Relaxed surfaces of OsIr2Ni3Pt2 (P4/mmm)

Miller indices refer to the conventional cell with roughly a = 2.7 Å, c = 14.5 Å. A slab's termination, or an adsorbate's site, needn't be the most stable one. Unless it was free, the lattice is the bulk crystal's, which may come from another functional.

A (104) slab (8 Ir, 12 Ni, 4 Os and 8 Pt atoms, net moment 8.9 μB), relaxed in RPBE:
32
Lattice="2.7291 0 0 0 18.3733 0 0 0 21.0199" pbc="T T F"
Pt 1.365 0.417 7.232
Ni 0 2.675 7.249
Pt 1.365 5.003 7.23
Ir 1.365 9.57 7.209
Ni 0 7.257 7.269
Os 0 11.871 7.301
Ir 1.365 14.205 7.32
Ni 0 16.432 7.292
Ni 0 1.071 9.406
Pt 1.365 3.356 9.41
Ni 0 5.659 9.422
Ir 1.365 7.933 9.427
Os 0 10.254 9.378
Ir 1.365 12.588 9.446
Ni 0 14.87 9.431
Pt 1.365 17.167 9.444
Pt 1.365 1.744 11.576
Ni 0 4.041 11.588
Ir 1.365 6.323 11.574
Os 0 8.657 11.642
Ir 1.365 10.978 11.593
Ni 0 13.252 11.598
Pt 1.365 15.555 11.61
Ni 0 17.84 11.614
Ni 0 2.48 13.728
Ir 1.365 4.706 13.7
Os 0 7.04 13.719
Pt 1.365 0.121 13.788
Ir 1.365 9.342 13.811
Ni 0 11.654 13.751
Pt 1.365 13.908 13.79
Ni 0 16.236 13.771

A (104) slab with N added as an adsorbate (16 Ir, 1 N, 24 Ni, 8 Os and 16 Pt atoms, net moment 18.6 μB), relaxed in RPBE with the first 32 atoms held:
65
Lattice="5.4581 0 0 0 18.3733 0 0 0 21.0199" pbc="T T F"
Pt 1.365 0.417 5.982
Pt 4.094 0.417 5.982
Ni 0 2.675 5.999
Ni 2.729 2.675 5.999
Pt 1.365 5.003 5.98
Pt 4.094 5.003 5.98
Ni 0 7.257 6.019
Ni 2.729 7.257 6.019
Ir 1.365 9.57 5.959
Ir 4.094 9.57 5.959
Ni 0 16.432 6.042
Ni 2.729 16.432 6.042
Os 0 11.871 6.051
Os 2.729 11.871 6.051
Ir 1.365 14.205 6.07
Ir 4.094 14.205 6.07
Os 0 10.254 8.128
Os 2.729 10.254 8.128
Ni 0 1.071 8.156
Ni 2.729 1.071 8.156
Pt 1.365 3.356 8.16
Pt 4.094 3.356 8.16
Ni 0 5.659 8.172
Ni 2.729 5.659 8.172
Ir 1.365 7.933 8.177
Ir 4.094 7.933 8.177
Ir 1.365 12.588 8.196
Ir 4.094 12.588 8.196
Ni 0 14.87 8.181
Ni 2.729 14.87 8.181
Pt 1.365 17.167 8.194
Pt 4.094 17.167 8.194
Pt 1.365 1.738 10.323
Pt 4.094 1.733 10.32
Ni 2.739 4.044 10.321
Ni 5.448 4.044 10.321
Ir 4.094 6.308 10.294
Ir 1.365 10.977 10.34
Ir 4.094 10.976 10.338
Ni 0.003 13.251 10.344
Ni 2.726 13.251 10.344
Ir 1.365 6.322 10.381
Os 2.747 8.636 10.398
Os 5.44 8.636 10.398
Pt 4.094 15.549 10.354
Pt 1.365 15.55 10.357
Ni 2.73 17.833 10.36
Ni 5.457 17.833 10.36
Ir 1.365 4.599 12.397
Pt 1.365 0.101 12.532
Pt 4.094 0.098 12.537
Ni 2.74 2.44 12.49
Ni 5.447 2.44 12.49
Ir 4.094 4.608 12.493
Os 0.061 7.085 12.538
Os 2.668 7.085 12.538
Ir 4.094 9.446 12.543
Ni 0.003 11.678 12.494
Ni 2.726 11.678 12.494
Pt 1.365 13.914 12.541
Pt 4.094 13.921 12.542
Ni 2.731 16.226 12.519
Ni 5.456 16.226 12.519
Ir 1.365 9.36 12.559
N 4.094 6.254 13.598

A (104) slab with N added as an adsorbate (16 Ir, 1 N, 24 Ni, 8 Os and 16 Pt atoms, net moment 18.7 μB), relaxed in RPBE with the first 32 atoms held:
65
Lattice="5.4581 0 0 0 18.3733 0 0 0 21.0199" pbc="T T F"
Pt 1.365 0.417 5.982
Pt 4.094 0.417 5.982
Ni 0 2.675 5.999
Ni 2.729 2.675 5.999
Pt 1.365 5.003 5.98
Pt 4.094 5.003 5.98
Ni 0 7.257 6.019
Ni 2.729 7.257 6.019
Ir 1.365 9.57 5.959
Ir 4.094 9.57 5.959
Ni 0 16.432 6.042
Ni 2.729 16.432 6.042
Os 0 11.871 6.051
Os 2.729 11.871 6.051
Ir 1.365 14.205 6.07
Ir 4.094 14.205 6.07
Os 0 10.254 8.128
Os 2.729 10.254 8.128
Ni 0 1.071 8.156
Ni 2.729 1.071 8.156
Pt 1.365 3.356 8.16
Pt 4.094 3.356 8.16
Ni 0 5.659 8.172
Ni 2.729 5.659 8.172
Ir 1.365 7.933 8.177
Ir 4.094 7.933 8.177
Ir 1.365 12.588 8.196
Ir 4.094 12.588 8.196
Ni 0 14.87 8.181
Ni 2.729 14.87 8.181
Pt 1.365 17.167 8.194
Pt 4.094 17.167 8.194
Pt 1.358 1.739 10.325
Pt 4.101 1.739 10.325
Ni 0 4.05 10.308
Ir 1.358 6.314 10.342
Ir 4.1 6.314 10.342
Ir 1.365 10.975 10.338
Ir 4.093 10.975 10.338
Ni 0 13.247 10.345
Ni 2.729 13.243 10.347
Ni 2.729 4.033 10.36
Os 0 8.649 10.404
Os 2.729 8.65 10.393
Pt 1.364 15.545 10.356
Pt 4.094 15.545 10.356
Ni 0 17.831 10.356
Ni 2.729 17.832 10.357
Ni 2.729 2.395 12.441
Pt 1.367 0.077 12.532
Pt 4.091 0.077 12.532
Ir 1.416 4.727 12.542
Ir 4.042 4.727 12.542
Os 0 7.12 12.477
Os 2.729 7.057 12.487
Ni 0 11.662 12.498
Ni 2.729 11.665 12.498
Pt 1.364 13.903 12.542
Pt 4.094 13.903 12.542
Ni 0 16.206 12.525
Ni 2.729 16.205 12.522
Ni 0 2.387 12.588
Ir 1.368 9.371 12.559
Ir 4.09 9.371 12.559
N 0 3.932 13.562

A (104) slab with O added as an adsorbate (16 Ir, 24 Ni, 1 O, 8 Os and 16 Pt atoms, net moment 18.5 μB), relaxed in RPBE with the first 32 atoms held:
65
Lattice="5.4581 0 0 0 18.3733 0 0 0 21.0199" pbc="T T F"
Pt 1.365 0.417 5.982
Pt 4.094 0.417 5.982
Ni 0 2.675 5.999
Ni 2.729 2.675 5.999
Pt 1.365 5.003 5.98
Pt 4.094 5.003 5.98
Ni 0 7.257 6.019
Ni 2.729 7.257 6.019
Ir 1.365 9.57 5.959
Ir 4.094 9.57 5.959
Ni 0 16.432 6.042
Ni 2.729 16.432 6.042
Os 0 11.871 6.051
Os 2.729 11.871 6.051
Ir 1.365 14.205 6.07
Ir 4.094 14.205 6.07
Os 0 10.254 8.128
Os 2.729 10.254 8.128
Ni 0 1.071 8.156
Ni 2.729 1.071 8.156
Pt 1.365 3.356 8.16
Pt 4.094 3.356 8.16
Ni 0 5.659 8.172
Ni 2.729 5.659 8.172
Ir 1.365 7.933 8.177
Ir 4.094 7.933 8.177
Ir 1.365 12.588 8.196
Ir 4.094 12.588 8.196
Ni 0 14.87 8.181
Ni 2.729 14.87 8.181
Pt 1.365 17.167 8.194
Pt 4.094 17.167 8.194
Pt 1.365 1.739 10.32
Pt 4.094 1.725 10.31
Ni 2.742 4.039 10.326
Ni 5.445 4.039 10.326
Ir 4.094 6.309 10.302
Ir 1.365 10.978 10.34
Ir 4.094 10.977 10.336
Ni 0.002 13.252 10.344
Ni 2.727 13.252 10.344
Ir 1.365 6.328 10.375
Os 2.752 8.637 10.395
Os 5.435 8.637 10.395
Pt 4.094 15.549 10.356
Pt 1.365 15.552 10.357
Ni 0.001 17.832 10.361
Ni 2.728 17.832 10.361
Ir 1.365 4.62 12.401
Pt 1.365 0.119 12.532
Pt 4.094 0.103 12.535
Ni 2.756 2.46 12.471
Ni 5.432 2.46 12.471
Ir 4.094 4.645 12.489
Os 0.085 7.093 12.539
Os 2.644 7.093 12.539
Ir 1.365 9.377 12.543
Ir 4.094 9.422 12.544
Ni 0.005 11.676 12.496
Ni 2.725 11.676 12.496
Pt 1.365 13.918 12.54
Pt 4.094 13.92 12.543
Ni 0 16.232 12.519
Ni 2.729 16.232 12.519
O 4.094 6.322 13.733

A (104) slab with O added as an adsorbate (16 Ir, 24 Ni, 1 O, 8 Os and 16 Pt atoms, net moment 18.1 μB), relaxed in RPBE with the first 32 atoms held:
65
Lattice="5.4581 0 0 0 18.3733 0 0 0 21.0199" pbc="T T F"
Pt 1.365 0.417 5.982
Pt 4.094 0.417 5.982
Ni 0 2.675 5.999
Ni 2.729 2.675 5.999
Pt 1.365 5.003 5.98
Pt 4.094 5.003 5.98
Ni 0 7.257 6.019
Ni 2.729 7.257 6.019
Ir 1.365 9.57 5.959
Ir 4.094 9.57 5.959
Ni 0 16.432 6.042
Ni 2.729 16.432 6.042
Os 0 11.871 6.051
Os 2.729 11.871 6.051
Ir 1.365 14.205 6.07
Ir 4.094 14.205 6.07
Os 0 10.254 8.128
Os 2.729 10.254 8.128
Ni 0 1.071 8.156
Ni 2.729 1.071 8.156
Pt 1.365 3.356 8.16
Pt 4.094 3.356 8.16
Ni 0 5.659 8.172
Ni 2.729 5.659 8.172
Ir 1.365 7.933 8.177
Ir 4.094 7.933 8.177
Ir 1.365 12.588 8.196
Ir 4.094 12.588 8.196
Ni 0 14.87 8.181
Ni 2.729 14.87 8.181
Pt 1.365 17.167 8.194
Pt 4.094 17.167 8.194
Pt 1.365 1.728 10.323
Ni 0.015 4.037 10.346
Ni 2.714 4.037 10.346
Ir 1.365 6.302 10.332
Ir 4.094 6.322 10.317
Ir 1.365 10.973 10.344
Ir 4.094 10.973 10.345
Ni 0 13.242 10.346
Ni 2.729 13.242 10.346
Ni 2.736 17.836 10.348
Ni 5.451 17.836 10.348
Pt 4.094 1.773 10.38
Os 0.003 8.653 10.39
Os 2.726 8.653 10.39
Pt 1.365 15.543 10.358
Pt 4.094 15.541 10.352
Ir 4.094 4.726 12.42
Pt 1.365 0.009 12.508
Pt 4.094 0.069 12.529
Os 2.733 7.024 12.457
Os 5.454 7.024 12.457
Ni 0 11.638 12.507
Ni 2.729 11.638 12.507
Pt 1.365 13.88 12.541
Pt 4.094 13.883 12.539
Ni 2.743 16.186 12.524
Ni 5.444 16.186 12.524
Ni 2.749 2.412 12.565
Ni 5.439 2.412 12.565
Ir 1.365 4.779 12.598
Ir 1.365 9.341 12.562
Ir 4.094 9.347 12.565
O 1.365 3.106 13.639

A (104) slab with O added as an adsorbate (16 Ir, 24 Ni, 1 O, 8 Os and 16 Pt atoms, net moment 18.9 μB), relaxed in RPBE with the first 32 atoms held:
65
Lattice="5.4581 0 0 0 18.3733 0 0 0 21.0199" pbc="T T F"
Pt 1.365 0.417 5.982
Pt 4.094 0.417 5.982
Ni 0 2.675 5.999
Ni 2.729 2.675 5.999
Pt 1.365 5.003 5.98
Pt 4.094 5.003 5.98
Ni 0 7.257 6.019
Ni 2.729 7.257 6.019
Ir 1.365 9.57 5.959
Ir 4.094 9.57 5.959
Ni 0 16.432 6.042
Ni 2.729 16.432 6.042
Os 0 11.871 6.051
Os 2.729 11.871 6.051
Ir 1.365 14.205 6.07
Ir 4.094 14.205 6.07
Os 0 10.254 8.128
Os 2.729 10.254 8.128
Ni 0 1.071 8.156
Ni 2.729 1.071 8.156
Pt 1.365 3.356 8.16
Pt 4.094 3.356 8.16
Ni 0 5.659 8.172
Ni 2.729 5.659 8.172
Ir 1.365 7.933 8.177
Ir 4.094 7.933 8.177
Ir 1.365 12.588 8.196
Ir 4.094 12.588 8.196
Ni 0 14.87 8.181
Ni 2.729 14.87 8.181
Pt 1.365 17.167 8.194
Pt 4.094 17.167 8.194
Pt 1.36 1.738 10.322
Pt 4.098 1.737 10.322
Ni 0 4.05 10.327
Ir 1.359 6.317 10.334
Ir 4.099 6.317 10.334
Ir 1.365 10.979 10.34
Ir 4.093 10.979 10.34
Ni 0 13.249 10.345
Ni 2.729 13.246 10.347
Ni 2.729 4.043 10.358
Os 0 8.656 10.395
Os 2.729 8.655 10.391
Pt 1.365 15.546 10.356
Pt 4.093 15.546 10.356
Ni 0 17.831 10.354
Ni 2.729 17.832 10.356
Ni 2.729 2.416 12.44
Pt 1.365 0.086 12.527
Pt 4.093 0.086 12.527
Ni 0 2.407 12.535
Os 2.729 7.038 12.475
Os 0 7.11 12.469
Ni 0 11.66 12.5
Ni 2.729 11.664 12.5
Pt 1.364 13.905 12.542
Pt 4.094 13.905 12.542
Ni 0 16.212 12.523
Ni 2.729 16.216 12.521
Ir 1.43 4.741 12.552
Ir 4.028 4.741 12.552
Ir 1.369 9.365 12.558
Ir 4.089 9.365 12.558
O 0 3.915 13.692
